Relaxed structures from a DFT study of the etch step (*NH)3SiF + HF(g) → (*NH)2SiF2 + *NH2 (HF breaking the Si-N back bond; NH in place of three of the site's O neighbours) on α-cristobalite SiO2(101) with 4.9 single silanols per nm²

They can include metastable forms and reference structures, such as a clean host or a free molecule. Learned potentials proposed many of the starting structures, and made any amorphous part.

A slab (F2H19N3O60Si32), relaxed in r2SCAN+rVV10 with the first 40 atoms held:
116
Lattice="12.8567 0 0 -2.0524 12.6918 0 0 0 22.5" pbc="T T F"
H 7.08 2.814 6
H 3.353 5.987 6
H -0.375 9.16 6
H 8.755 12.333 6
H 1.73 0.184 6.474
H 10.859 3.357 6.474
H 7.132 6.53 6.474
H 3.405 9.703 6.474
O 5.86 1.102 7.332
O 2.133 4.275 7.332
O 11.262 7.448 7.332
O 7.535 10.621 7.332
Si 6.589 2.542 7.355
Si 2.862 5.715 7.355
Si -0.866 8.888 7.355
Si 8.264 12.061 7.355
Si 2.254 0.295 7.843
O 9.267 0.518 7.774
Si 11.383 3.467 7.843
O 5.539 3.691 7.774
Si 7.656 6.64 7.843
O 1.812 6.864 7.774
Si 3.929 9.813 7.843
O 10.941 10.037 7.774
O 0 2.816 7.898
O 9.129 5.989 7.898
O 5.402 9.162 7.898
O 1.675 12.335 7.898
Si 5.232 0.017 8.345
O 2.383 1.84 8.29
Si 1.505 3.19 8.345
O 11.512 5.013 8.29
Si 10.634 6.363 8.345
O 7.785 8.186 8.29
Si 6.907 9.536 8.345
O 4.058 11.358 8.29
O 7.806 2.577 8.414
O 4.078 5.75 8.414
O 0.351 8.923 8.414
O 9.481 12.096 8.414
Si 1.648 8.063 8.849
Si 10.779 11.239 8.85
Si 9.103 1.715 8.856
O 10.407 2.672 8.864
Si 5.379 4.893 8.854
O 6.68 5.847 8.863
O 2.952 9.024 8.873
O -0.772 12.191 8.863
O 5.238 0.638 9.831
O 1.562 3.886 9.799
O 10.656 7.012 9.822
O 6.907 10.159 9.831
O 1.45 7.46 10.334
O 10.576 10.673 10.347
O 8.911 1.129 10.351
O 5.205 4.327 10.362
O 0.24 2.168 11.209
Si 0.92 3.631 11.248
Si 4.596 0.467 11.305
O 9.177 5.393 11.251
Si 9.992 6.791 11.271
O 5.603 8.404 11.266
Si 6.256 9.903 11.29
H 4.162 10.83 11.26
O 1.841 11.694 11.348
O 3.505 1.648 11.535
O -0.153 4.787 11.591
O 9.006 8.019 11.616
N 5.056 11.031 11.696
Si 9.505 1.353 11.845
Si 5.708 4.477 11.895
Si 1.95 7.664 11.859
Si -1.739 10.87 11.86
O 11.01 0.788 12.001
O -0.275 10.216 12.018
O 9.619 2.946 12.145
O 7.185 3.865 12.113
O 3.427 7.039 12.06
O 2.101 9.23 12.211
O -1.553 12.431 12.241
Si 12.542 1.13 12.325
Si 8.733 4.277 12.348
O 2.083 3.711 12.377
O 5.789 6.021 12.354
O 11.163 6.782 12.389
Si 4.963 7.403 12.364
O 7.449 10.015 12.379
Si 1.251 10.595 12.396
N 5.785 0.618 12.511
Si 3.332 2.746 12.717
Si -0.378 5.911 12.74
Si 8.769 9.157 12.748
O 4.691 3.625 12.832
O 0.906 6.893 12.825
O 10.06 10.131 12.839
Si 5.059 12.29 12.848
H 5.933 1.558 12.861
N 8.556 0.491 12.957
H 9.048 0.318 13.826
O -0.143 1.809 13.798
O 8.944 4.886 13.842
O 5.042 8.101 13.85
O 1.409 11.169 13.898
O 2.942 2.01 14.117
H 0.749 1.758 14.17
H 9.853 4.883 14.17
O -0.73 5.187 14.155
H 5.923 8.302 14.196
O 8.396 8.469 14.175
H 3.382 1.178 14.327
H -0.329 4.329 14.327
F 4.914 11.664 14.309
H 8.861 7.669 14.435
H 1.992 10.642 14.471
H 3.827 8.918 14.625
F 3.093 9.307 15.091

A slab (F2H19N3O60Si32), relaxed in r2SCAN+rVV10 with the first 40 atoms held:
116
Lattice="12.8567 0 0 -2.0524 12.6918 0 0 0 22.5" pbc="T T F"
H 7.08 2.814 6
H 3.353 5.987 6
H -0.375 9.16 6
H 8.755 12.333 6
H 1.73 0.184 6.474
H 10.859 3.357 6.474
H 7.132 6.53 6.474
H 3.405 9.703 6.474
O 5.86 1.102 7.332
O 2.133 4.275 7.332
O 11.262 7.448 7.332
O 7.535 10.621 7.332
Si 6.589 2.542 7.355
Si 2.862 5.715 7.355
Si -0.866 8.888 7.355
Si 8.264 12.061 7.355
Si 2.254 0.295 7.843
O 9.267 0.518 7.774
Si 11.383 3.467 7.843
O 5.539 3.691 7.774
Si 7.656 6.64 7.843
O 1.812 6.864 7.774
Si 3.929 9.813 7.843
O 10.941 10.037 7.774
O 0 2.816 7.898
O 9.129 5.989 7.898
O 5.402 9.162 7.898
O 1.675 12.335 7.898
Si 5.232 0.017 8.345
O 2.383 1.84 8.29
Si 1.505 3.19 8.345
O 11.512 5.013 8.29
Si 10.634 6.363 8.345
O 7.785 8.186 8.29
Si 6.907 9.536 8.345
O 4.058 11.358 8.29
O 7.806 2.577 8.414
O 4.078 5.75 8.414
O 0.351 8.923 8.414
O 9.481 12.096 8.414
Si 10.776 11.238 8.846
Si 9.107 1.717 8.851
O 10.408 2.674 8.865
Si 5.378 4.892 8.853
O 6.681 5.845 8.863
Si 1.648 8.062 8.855
O 2.949 9.029 8.871
O -0.77 12.187 8.865
O 1.553 3.914 9.779
O 10.66 7.012 9.821
O 6.937 10.156 9.828
O 5.211 0.601 9.866
O 8.926 1.128 10.349
O 5.214 4.295 10.35
O 1.461 7.474 10.345
O 10.538 10.667 10.332
O 0.328 2.147 11.202
Si 0.936 3.642 11.233
O 9.192 5.388 11.248
Si 10.007 6.787 11.275
O 5.615 8.407 11.259
Si 6.294 9.883 11.286
H 4.199 10.831 11.276
Si 4.599 0.453 11.357
O 1.92 11.668 11.527
O -0.177 4.751 11.594
O 9.021 8.01 11.63
O 3.526 1.627 11.651
N 5.112 11.048 11.661
Si 9.57 1.36 11.82
Si -1.726 10.841 11.826
Si 5.741 4.475 11.873
Si 1.982 7.638 11.873
O -0.271 10.147 11.885
O 11.073 0.793 11.953
O 3.464 7.021 12.03
O 9.666 2.948 12.13
O 7.212 3.826 12.079
O -1.505 12.397 12.206
Si 12.609 1.105 12.305
O 2.129 3.784 12.314
Si 8.754 4.264 12.334
O 5.845 6.018 12.29
O 2.095 9.195 12.285
O 11.183 6.773 12.388
Si 4.998 7.396 12.375
O 7.479 10.009 12.382
Si 1.193 10.527 12.451
N 5.834 0.629 12.578
H 6.158 1.596 12.639
Si -0.368 5.887 12.74
Si 3.339 2.818 12.756
O 4.733 3.639 12.835
O 0.94 6.834 12.818
Si 8.797 9.149 12.763
O 10.092 10.12 12.837
Si 5.157 12.267 12.83
N 8.621 0.503 12.94
H 9.067 0.408 13.846
O -0.092 1.769 13.782
O 8.942 4.856 13.835
H 5.15 0.481 13.95
O 5.074 8.04 13.853
O 1.026 10.997 13.975
H 0.809 1.78 14.142
O 2.859 2.232 14.187
H 9.848 4.86 14.172
O -0.734 5.18 14.16
H 5.937 8.246 14.228
O 8.443 8.479 14.199
F 4.98 11.656 14.287
H -0.293 4.353 14.376
H 1.66 11.576 14.42
H 8.912 7.685 14.466
H 3.438 1.586 14.628
F 4.654 0.38 14.821

A slab (F2H19N3O60Si32), relaxed in r2SCAN+rVV10 with the first 40 atoms held:
116
Lattice="12.8567 0 0 -2.0524 12.6918 0 0 0 22.5" pbc="T T F"
H 7.08 2.814 6
H 3.353 5.987 6
H -0.375 9.16 6
H 8.755 12.333 6
H 1.73 0.184 6.474
H 10.859 3.357 6.474
H 7.132 6.53 6.474
H 3.405 9.703 6.474
O 5.86 1.102 7.332
O 2.133 4.275 7.332
O 11.262 7.448 7.332
O 7.535 10.621 7.332
Si 6.589 2.542 7.355
Si 2.862 5.715 7.355
Si -0.866 8.888 7.355
Si 8.264 12.061 7.355
Si 2.254 0.295 7.843
O 9.267 0.518 7.774
Si 11.383 3.467 7.843
O 5.539 3.691 7.774
Si 7.656 6.64 7.843
O 1.812 6.864 7.774
Si 3.929 9.813 7.843
O 10.941 10.037 7.774
O 0 2.816 7.898
O 9.129 5.989 7.898
O 5.402 9.162 7.898
O 1.675 12.335 7.898
Si 5.232 0.017 8.345
O 2.383 1.84 8.29
Si 1.505 3.19 8.345
O 11.512 5.013 8.29
Si 10.634 6.363 8.345
O 7.785 8.186 8.29
Si 6.907 9.536 8.345
O 4.058 11.358 8.29
O 7.806 2.577 8.414
O 4.078 5.75 8.414
O 0.351 8.923 8.414
O 9.481 12.096 8.414
Si 10.776 11.238 8.846
Si 9.106 1.716 8.851
O 10.407 2.673 8.864
Si 5.378 4.892 8.853
O 6.68 5.846 8.863
Si 1.649 8.062 8.855
O 2.949 9.03 8.871
O -0.77 12.187 8.865
O 1.551 3.914 9.779
O 10.656 7.011 9.822
O 6.937 10.159 9.827
O 5.211 0.603 9.865
O 8.926 1.122 10.347
O 5.214 4.293 10.349
O 1.467 7.473 10.345
O 10.541 10.664 10.331
O 0.322 2.156 11.208
Si 0.934 3.649 11.234
O 9.187 5.395 11.262
Si 10.005 6.792 11.279
O 5.614 8.411 11.257
Si 6.292 9.887 11.284
H 4.197 10.837 11.271
Si 4.601 0.461 11.357
O 1.92 11.677 11.532
O 3.528 1.636 11.649
O -0.174 4.762 11.595
O 9.024 8.02 11.633
N 5.11 11.052 11.658
Si 9.573 1.357 11.817
Si -1.721 10.845 11.824
Si 5.742 4.476 11.872
Si 1.988 7.643 11.872
O -0.267 10.149 11.887
O 11.075 0.788 11.954
O 3.468 7.025 12.036
O 9.668 2.947 12.115
O 7.211 3.822 12.079
O -1.497 12.402 12.194
Si 12.61 1.106 12.305
O 2.128 3.791 12.315
Si 8.754 4.259 12.337
O 5.852 6.021 12.282
O 2.102 9.202 12.277
O 11.184 6.782 12.389
Si 5.004 7.397 12.375
O 7.477 10.015 12.38
Si 1.198 10.532 12.452
N 5.837 0.638 12.576
H 6.166 1.603 12.634
Si -0.366 5.899 12.741
Si 3.339 2.825 12.756
O 4.732 3.648 12.836
O 0.943 6.846 12.819
Si 8.798 9.163 12.763
O 10.095 10.132 12.837
Si 5.158 12.27 12.827
N 8.623 0.503 12.939
H 9.079 0.394 13.838
O -0.093 1.758 13.787
O 8.94 4.828 13.846
H 5.154 0.491 13.944
O 5.091 8.038 13.853
O 1.036 10.994 13.979
H 0.809 1.774 14.144
O 2.86 2.236 14.186
H 9.848 4.847 14.178
O -0.733 5.2 14.164
H 5.958 8.232 14.225
O 8.438 8.507 14.203
F 4.976 11.657 14.283
H -0.26 4.399 14.409
H 1.666 11.58 14.419
H 8.98 7.788 14.538
H 3.44 1.59 14.625
F 4.654 0.388 14.815

A slab (F2H19N3O60Si32), relaxed in r2SCAN+rVV10 with the first 40 atoms held:
116
Lattice="12.8567 0 0 -2.0524 12.6918 0 0 0 22.5" pbc="T T F"
H 7.08 2.814 6
H 3.353 5.987 6
H -0.375 9.16 6
H 8.755 12.333 6
H 1.73 0.184 6.474
H 10.859 3.357 6.474
H 7.132 6.53 6.474
H 3.405 9.703 6.474
O 5.86 1.102 7.332
O 2.133 4.275 7.332
O 11.262 7.448 7.332
O 7.535 10.621 7.332
Si 6.589 2.542 7.355
Si 2.862 5.715 7.355
Si -0.866 8.888 7.355
Si 8.264 12.061 7.355
Si 2.254 0.295 7.843
O 9.267 0.518 7.774
Si 11.383 3.467 7.843
O 5.539 3.691 7.774
Si 7.656 6.64 7.843
O 1.812 6.864 7.774
Si 3.929 9.813 7.843
O 10.941 10.037 7.774
O 0 2.816 7.898
O 9.129 5.989 7.898
O 5.402 9.162 7.898
O 1.675 12.335 7.898
Si 5.232 0.017 8.345
O 2.383 1.84 8.29
Si 1.505 3.19 8.345
O 11.512 5.013 8.29
Si 10.634 6.363 8.345
O 7.785 8.186 8.29
Si 6.907 9.536 8.345
O 4.058 11.358 8.29
O 7.806 2.577 8.414
O 4.078 5.75 8.414
O 0.351 8.923 8.414
O 9.481 12.096 8.414
Si 9.104 1.719 8.859
O 10.409 2.669 8.865
Si 5.377 4.892 8.855
O 6.68 5.845 8.861
Si 1.648 8.064 8.853
O 2.951 9.026 8.865
Si 10.779 11.238 8.851
O -0.773 12.192 8.862
O 5.259 0.602 9.849
O 1.548 3.884 9.798
O 10.661 7.035 9.811
O 6.942 10.147 9.829
O 5.187 4.31 10.35
O 1.446 7.492 10.347
O 10.576 10.674 10.348
O 8.909 1.161 10.374
H 4.755 11.5 10.632
O 0.181 2.198 11.215
Si 0.89 3.65 11.243
O 9.165 5.432 11.218
Si 4.569 0.461 11.313
Si 9.984 6.827 11.256
O 5.571 8.449 11.291
Si 6.262 9.917 11.279
O 1.773 11.711 11.334
O 3.504 1.663 11.537
N 5.15 11.181 11.511
O -0.17 4.819 11.574
O 8.999 8.059 11.595
Si 9.488 1.424 11.869
Si 5.694 4.495 11.88
Si 1.949 7.686 11.877
Si 11.085 10.889 11.87
O 10.968 0.815 12.068
O 7.18 3.897 12.067
O 3.419 7.06 12.063
O -0.314 10.233 12.07
O 9.606 3.009 12.164
O -1.589 12.456 12.225
Si 12.516 1.156 12.343
Si 8.707 4.345 12.335
O 5.782 6.043 12.3
O 2.066 9.249 12.266
O 2.055 3.721 12.366
O 11.152 6.816 12.378
Si 4.956 7.428 12.397
O 7.413 10.018 12.417
Si 1.219 10.614 12.398
N 5.766 0.602 12.52
Si 3.319 2.776 12.708
Si -0.395 5.937 12.731
O 4.67 3.657 12.822
O 0.896 6.906 12.831
Si 8.747 9.161 12.761
O 10.011 10.173 12.845
Si 5.064 12.301 12.777
N 8.509 0.614 13.041
H 5.822 1.483 13.026
H 9.12 0.185 13.733
O -0.136 1.827 13.813
O 8.92 5.001 13.807
O 5.039 8.068 13.878
O 1.339 11.229 13.901
H 7.738 1.76 14.076
O 2.91 2.052 14.11
O -0.763 5.206 14.139
F 4.969 11.48 14.139
H 0.77 1.8 14.157
H 9.817 4.947 14.163
H 5.908 8.266 14.245
O 8.425 8.437 14.177
H -0.353 4.354 14.324
H 8.799 7.567 14.348
H 3.372 1.246 14.364
H 2.117 10.98 14.408
F 7.118 2.279 14.59

A slab (F2H19N3O60Si32), relaxed in r2SCAN+rVV10 with the first 40 atoms held:
116
Lattice="12.8567 0 0 -2.0524 12.6918 0 0 0 22.5" pbc="T T F"
H 7.08 2.814 6
H 3.353 5.987 6
H -0.375 9.16 6
H 8.755 12.333 6
H 1.73 0.184 6.474
H 10.859 3.357 6.474
H 7.132 6.53 6.474
H 3.405 9.703 6.474
O 5.86 1.102 7.332
O 2.133 4.275 7.332
O 11.262 7.448 7.332
O 7.535 10.621 7.332
Si 6.589 2.542 7.355
Si 2.862 5.715 7.355
Si -0.866 8.888 7.355
Si 8.264 12.061 7.355
Si 2.254 0.295 7.843
O 9.267 0.518 7.774
Si 11.383 3.467 7.843
O 5.539 3.691 7.774
Si 7.656 6.64 7.843
O 1.812 6.864 7.774
Si 3.929 9.813 7.843
O 10.941 10.037 7.774
O 0 2.816 7.898
O 9.129 5.989 7.898
O 5.402 9.162 7.898
O 1.675 12.335 7.898
Si 5.232 0.017 8.345
O 2.383 1.84 8.29
Si 1.505 3.19 8.345
O 11.512 5.013 8.29
Si 10.634 6.363 8.345
O 7.785 8.186 8.29
Si 6.907 9.536 8.345
O 4.058 11.358 8.29
O 7.806 2.577 8.414
O 4.078 5.75 8.414
O 0.351 8.923 8.414
O 9.481 12.096 8.414
Si 10.781 11.24 8.849
Si 9.103 1.717 8.857
O 10.407 2.671 8.866
Si 5.378 4.893 8.853
O 6.681 5.845 8.863
Si 1.648 8.063 8.853
O 2.951 9.026 8.87
O -0.771 12.193 8.862
O 1.537 3.89 9.795
O 10.624 6.997 9.83
O 6.977 10.129 9.835
O 5.262 0.604 9.853
O 8.881 1.13 10.348
O 1.443 7.487 10.345
O 10.601 10.67 10.346
O 5.187 4.32 10.353
H 5.061 11.846 10.812
O 0.137 2.2 11.179
Si 0.846 3.65 11.224
Si 6.213 9.894 11.245
H 4.034 10.623 11.24
Si 4.6 0.506 11.332
O 9.14 5.381 11.277
Si 9.943 6.791 11.277
O 5.558 8.412 11.316
N 4.951 11.024 11.395
O 1.877 11.725 11.448
O 3.461 1.666 11.486
O -0.207 4.827 11.55
O 8.956 8.029 11.605
Si 9.438 1.323 11.87
Si 5.654 4.495 11.894
Si 1.928 7.677 11.88
Si 11.091 10.9 11.871
O 10.948 0.763 11.981
O 7.12 3.867 12.139
O 3.393 7.043 12.087
O -0.294 10.279 12.1
O 9.503 2.908 12.199
O -1.6 12.469 12.229
Si 12.47 1.153 12.305
O 5.753 6.028 12.345
O 2.071 9.246 12.254
O 1.996 3.709 12.364
Si 8.668 4.278 12.378
O 11.113 6.803 12.398
Si 4.928 7.414 12.43
O 7.384 10.048 12.371
Si 1.241 10.619 12.457
N 5.729 0.876 12.556
Si 3.256 2.755 12.679
Si -0.424 5.927 12.728
Si 8.712 9.178 12.729
H 5.663 1.87 12.775
O 4.605 3.651 12.808
O 0.858 6.912 12.823
O 10.001 10.162 12.815
N 8.555 0.364 12.962
H 7.051 12.244 13.232
Si 6.974 0.313 13.565
O -0.217 1.849 13.769
O 8.884 4.903 13.861
O 5.002 8.067 13.904
O 1.357 11.164 13.984
H 0.672 1.786 14.148
O 2.858 2.018 14.076
O -0.758 5.171 14.129
H 9.785 4.871 14.208
O 8.363 8.5 14.163
F 4.608 11.597 14.226
H 3.352 1.234 14.339
H -0.385 4.293 14.264
H 5.868 8.302 14.256
H 8.799 7.677 14.401
H 2.195 11.001 14.429
F 6.884 1.333 14.785

A slab (F2H19N3O60Si32), relaxed in r2SCAN+rVV10 with the first 40 atoms held:
116
Lattice="12.8567 0 0 -2.0524 12.6918 0 0 0 22.5" pbc="T T F"
H 7.08 2.814 6
H 3.353 5.987 6
H -0.375 9.16 6
H 8.755 12.333 6
H 1.73 0.184 6.474
H 10.859 3.357 6.474
H 7.132 6.53 6.474
H 3.405 9.703 6.474
O 5.86 1.102 7.332
O 2.133 4.275 7.332
O 11.262 7.448 7.332
O 7.535 10.621 7.332
Si 6.589 2.542 7.355
Si 2.862 5.715 7.355
Si -0.866 8.888 7.355
Si 8.264 12.061 7.355
Si 2.254 0.295 7.843
O 9.267 0.518 7.774
Si 11.383 3.467 7.843
O 5.539 3.691 7.774
Si 7.656 6.64 7.843
O 1.812 6.864 7.774
Si 3.929 9.813 7.843
O 10.941 10.037 7.774
O 0 2.816 7.898
O 9.129 5.989 7.898
O 5.402 9.162 7.898
O 1.675 12.335 7.898
Si 5.232 0.017 8.345
O 2.383 1.84 8.29
Si 1.505 3.19 8.345
O 11.512 5.013 8.29
Si 10.634 6.363 8.345
O 7.785 8.186 8.29
Si 6.907 9.536 8.345
O 4.058 11.358 8.29
O 7.806 2.577 8.414
O 4.078 5.75 8.414
O 0.351 8.923 8.414
O 9.481 12.096 8.414
Si 10.781 11.24 8.846
Si 9.102 1.715 8.859
O 10.407 2.669 8.866
Si 5.377 4.894 8.854
O 6.681 5.844 8.865
Si 1.647 8.065 8.853
O 2.952 9.026 8.871
O -0.771 12.193 8.861
O 1.543 3.89 9.794
O 10.607 6.993 9.833
O 7.004 10.124 9.834
O 5.272 0.601 9.854
O 8.877 1.113 10.347
O 10.601 10.667 10.339
O 5.172 4.333 10.357
O 1.433 7.508 10.352
H 5.129 11.851 10.819
H 4.072 10.627 11.135
O 0.141 2.194 11.168
Si 0.857 3.642 11.225
Si 6.24 9.876 11.239
Si 4.621 0.477 11.334
O 9.163 5.376 11.322
Si 9.953 6.793 11.298
O 5.538 8.409 11.28
N 4.977 11.017 11.375
O 1.906 11.69 11.428
O 3.481 1.629 11.507
O -0.191 4.817 11.56
O 8.961 8.024 11.638
Si 9.441 1.306 11.866
Si 5.653 4.482 11.897
Si 1.931 7.669 11.884
Si -1.754 10.902 11.859
O 10.956 0.753 11.981
O 7.119 3.848 12.104
O 3.401 7.032 12.053
O -0.282 10.268 12.066
O 9.499 2.89 12.191
O -1.577 12.471 12.209
Si 12.479 1.147 12.295
O 2.084 9.23 12.305
O 2.013 3.685 12.357
Si 8.661 4.257 12.392
O 5.745 6.013 12.377
O 11.148 6.81 12.388
Si 4.936 7.404 12.401
O 7.38 9.994 12.391
Si 1.245 10.608 12.448
N 5.757 0.813 12.565
Si 3.268 2.73 12.687
Si -0.411 5.917 12.738
H 5.702 1.801 12.812
O 4.617 3.625 12.813
O 0.882 6.892 12.834
Si 8.745 9.178 12.769
O 10.013 10.188 12.81
N 8.574 0.324 12.958
H 7.144 12.311 13.342
Si 6.992 0.19 13.548
O -0.209 1.842 13.76
O 8.789 4.826 13.898
O 5.15 8.032 13.884
H 4.937 8.957 14.037
O 1.322 11.198 13.963
H 0.679 1.785 14.141
O 2.865 2 14.086
O -0.742 5.166 14.138
F 4.644 11.426 14.139
H -0.439 4.258 14.247
H 9.668 5.026 14.24
H 3.329 1.194 14.332
O 8.619 8.563 14.256
H 7.84 8.039 14.46
H 2.135 11.039 14.451
F 6.873 1.096 14.853

A slab (F2H19N3O60Si32), relaxed in r2SCAN+rVV10 with the first 40 atoms held:
116
Lattice="12.8567 0 0 -2.0524 12.6918 0 0 0 22.5" pbc="T T F"
H 7.08 2.814 6
H 3.353 5.987 6
H -0.375 9.16 6
H 8.755 12.333 6
H 1.73 0.184 6.474
H 10.859 3.357 6.474
H 7.132 6.53 6.474
H 3.405 9.703 6.474
O 5.86 1.102 7.332
O 2.133 4.275 7.332
O 11.262 7.448 7.332
O 7.535 10.621 7.332
Si 6.589 2.542 7.355
Si 2.862 5.715 7.355
Si -0.866 8.888 7.355
Si 8.264 12.061 7.355
Si 2.254 0.295 7.843
O 9.267 0.518 7.774
Si 11.383 3.467 7.843
O 5.539 3.691 7.774
Si 7.656 6.64 7.843
O 1.812 6.864 7.774
Si 3.929 9.813 7.843
O 10.941 10.037 7.774
O 0 2.816 7.898
O 9.129 5.989 7.898
O 5.402 9.162 7.898
O 1.675 12.335 7.898
Si 5.232 0.017 8.345
O 2.383 1.84 8.29
Si 1.505 3.19 8.345
O 11.512 5.013 8.29
Si 10.634 6.363 8.345
O 7.785 8.186 8.29
Si 6.907 9.536 8.345
O 4.058 11.358 8.29
O 7.806 2.577 8.414
O 4.078 5.75 8.414
O 0.351 8.923 8.414
O 9.481 12.096 8.414
Si 5.377 4.893 8.849
Si 10.782 11.24 8.848
Si 9.102 1.716 8.859
O 10.407 2.67 8.865
O 6.68 5.845 8.866
Si 1.648 8.064 8.851
O 2.952 9.025 8.871
O -0.771 12.194 8.861
O 5.272 0.614 9.848
O 1.546 3.894 9.792
O 10.605 6.99 9.835
O 6.982 10.121 9.837
O 8.882 1.12 10.347
O 5.167 4.313 10.344
O 1.444 7.49 10.345
O 10.62 10.672 10.347
H 5.09 11.845 10.819
O 0.13 2.21 11.162
Si 0.852 3.654 11.219
H 4.062 10.623 11.237
Si 4.62 0.501 11.328
O 9.148 5.398 11.34
Si 9.951 6.808 11.303
O 5.573 8.418 11.347
Si 6.242 9.898 11.262
N 4.976 11.026 11.406
O 1.924 11.708 11.433
O 3.465 1.643 11.49
O -0.19 4.836 11.549
O 8.977 8.054 11.638
Si 9.445 1.32 11.868
Si 5.652 4.468 11.878
Si 1.935 7.671 11.876
Si -1.734 10.919 11.866
O 10.956 0.757 11.973
O 7.116 3.832 12.09
O 3.401 7.022 12.074
O -0.261 10.296 12.094
O 9.508 2.906 12.186
O -1.57 12.492 12.206
Si 12.476 1.161 12.289
O 5.749 6 12.344
O 2.096 9.236 12.261
O 2.003 3.694 12.358
Si 8.651 4.261 12.393
O 11.148 6.818 12.394
Si 4.939 7.39 12.411
O 7.415 10.051 12.377
Si 1.275 10.619 12.451
N 5.747 0.875 12.552
Si 3.257 2.736 12.678
Si -0.408 5.927 12.736
H 5.687 1.87 12.764
O 4.606 3.635 12.805
O 0.882 6.909 12.834
Si 8.76 9.212 12.767
O 10.043 10.199 12.822
N 8.568 0.36 12.966
H 7.072 12.249 13.247
Si 6.985 0.306 13.564
O -0.216 1.863 13.752
O 8.752 4.812 13.908
O 5.137 8.081 13.871
O 1.4 11.175 13.974
H 0.669 1.798 14.138
O 2.86 2.007 14.079
O -0.717 5.166 14.135
H -0.458 4.241 14.211
O 8.595 8.59 14.248
F 4.595 11.591 14.221
H 3.34 1.213 14.335
H 9.619 5.05 14.254
H 2.278 11.118 14.367
H 7.73 8.232 14.468
H 4.698 7.693 14.629
F 6.891 1.316 14.792

A slab (F2H19N3O60Si32), relaxed in r2SCAN+rVV10 with the first 40 atoms held:
116
Lattice="12.8567 0 0 -2.0524 12.6918 0 0 0 22.5" pbc="T T F"
H 7.08 2.814 6
H 3.353 5.987 6
H -0.375 9.16 6
H 8.755 12.333 6
H 1.73 0.184 6.474
H 10.859 3.357 6.474
H 7.132 6.53 6.474
H 3.405 9.703 6.474
O 5.86 1.102 7.332
O 2.133 4.275 7.332
O 11.262 7.448 7.332
O 7.535 10.621 7.332
Si 6.589 2.542 7.355
Si 2.862 5.715 7.355
Si -0.866 8.888 7.355
Si 8.264 12.061 7.355
Si 2.254 0.294 7.843
O 9.266 0.518 7.774
Si 11.383 3.467 7.843
O 5.539 3.691 7.774
Si 7.656 6.64 7.843
O 1.812 6.864 7.774
Si 3.929 9.813 7.843
O 10.942 10.037 7.774
O 0 2.816 7.898
O 9.129 5.989 7.898
O 5.402 9.162 7.898
O 1.675 12.335 7.898
Si 5.232 0.017 8.345
O 2.383 1.84 8.29
Si 1.505 3.19 8.345
O 11.512 5.013 8.29
Si 10.634 6.363 8.345
O 7.785 8.186 8.29
Si 6.907 9.536 8.345
O 4.058 11.358 8.29
O 7.806 2.577 8.414
O 4.078 5.75 8.414
O 0.351 8.923 8.414
O 9.48 12.096 8.414
Si 10.781 11.239 8.848
Si 9.102 1.715 8.858
O 10.407 2.67 8.866
Si 5.378 4.894 8.852
O 6.681 5.846 8.864
Si 1.649 8.064 8.852
O 2.951 9.027 8.87
O -0.772 12.193 8.862
O 1.534 3.889 9.797
O 10.621 7 9.829
O 6.98 10.134 9.832
O 5.258 0.608 9.852
O 8.879 1.121 10.347
O 1.451 7.486 10.345
O 10.605 10.663 10.343
O 5.191 4.32 10.352
H 5.067 11.865 10.799
O 0.119 2.218 11.19
Si 0.841 3.662 11.227
Si 6.211 9.91 11.242
H 4.036 10.646 11.228
Si 4.599 0.522 11.332
O 9.133 5.397 11.287
Si 9.939 6.805 11.278
O 5.548 8.432 11.314
N 4.954 11.046 11.383
O 3.466 1.687 11.485
O 1.873 11.745 11.46
O -0.2 4.85 11.552
O 8.957 8.047 11.606
Si 9.436 1.326 11.868
Si 5.658 4.508 11.891
Si 1.935 7.689 11.878
Si -1.762 10.907 11.867
O 10.944 0.762 11.991
O 7.12 3.873 12.148
O 3.397 7.053 12.1
O -0.292 10.284 12.107
O 9.505 2.915 12.174
O 2.08 9.261 12.236
O -1.595 12.478 12.203
Si 12.467 1.156 12.306
O 5.763 6.044 12.328
O 1.991 3.717 12.368
Si 8.671 4.281 12.38
O 11.111 6.82 12.397
Si 4.935 7.426 12.429
O 7.381 10.061 12.369
Si 1.244 10.627 12.461
N 5.736 0.894 12.55
Si 3.26 2.773 12.681
Si -0.423 5.951 12.727
Si 8.71 9.198 12.727
H 5.69 1.892 12.751
O 4.603 3.677 12.808
O 0.859 6.936 12.824
O 10 10.18 12.814
N 8.552 0.38 12.972
H 7.064 12.285 13.277
Si 6.967 0.314 13.564
O -0.213 1.826 13.78
O 8.898 4.882 13.87
O 5.026 8.07 13.907
O 1.365 11.15 13.994
O 2.869 2.038 14.081
O -0.767 5.206 14.132
H 0.678 1.764 14.151
H 9.806 4.868 14.199
H 5.898 8.295 14.249
O 8.354 8.529 14.165
F 4.591 11.59 14.202
H -0.332 4.368 14.322
H 3.397 1.289 14.372
H 2.216 11.011 14.421
H 8.845 7.754 14.45
F 6.867 1.309 14.805
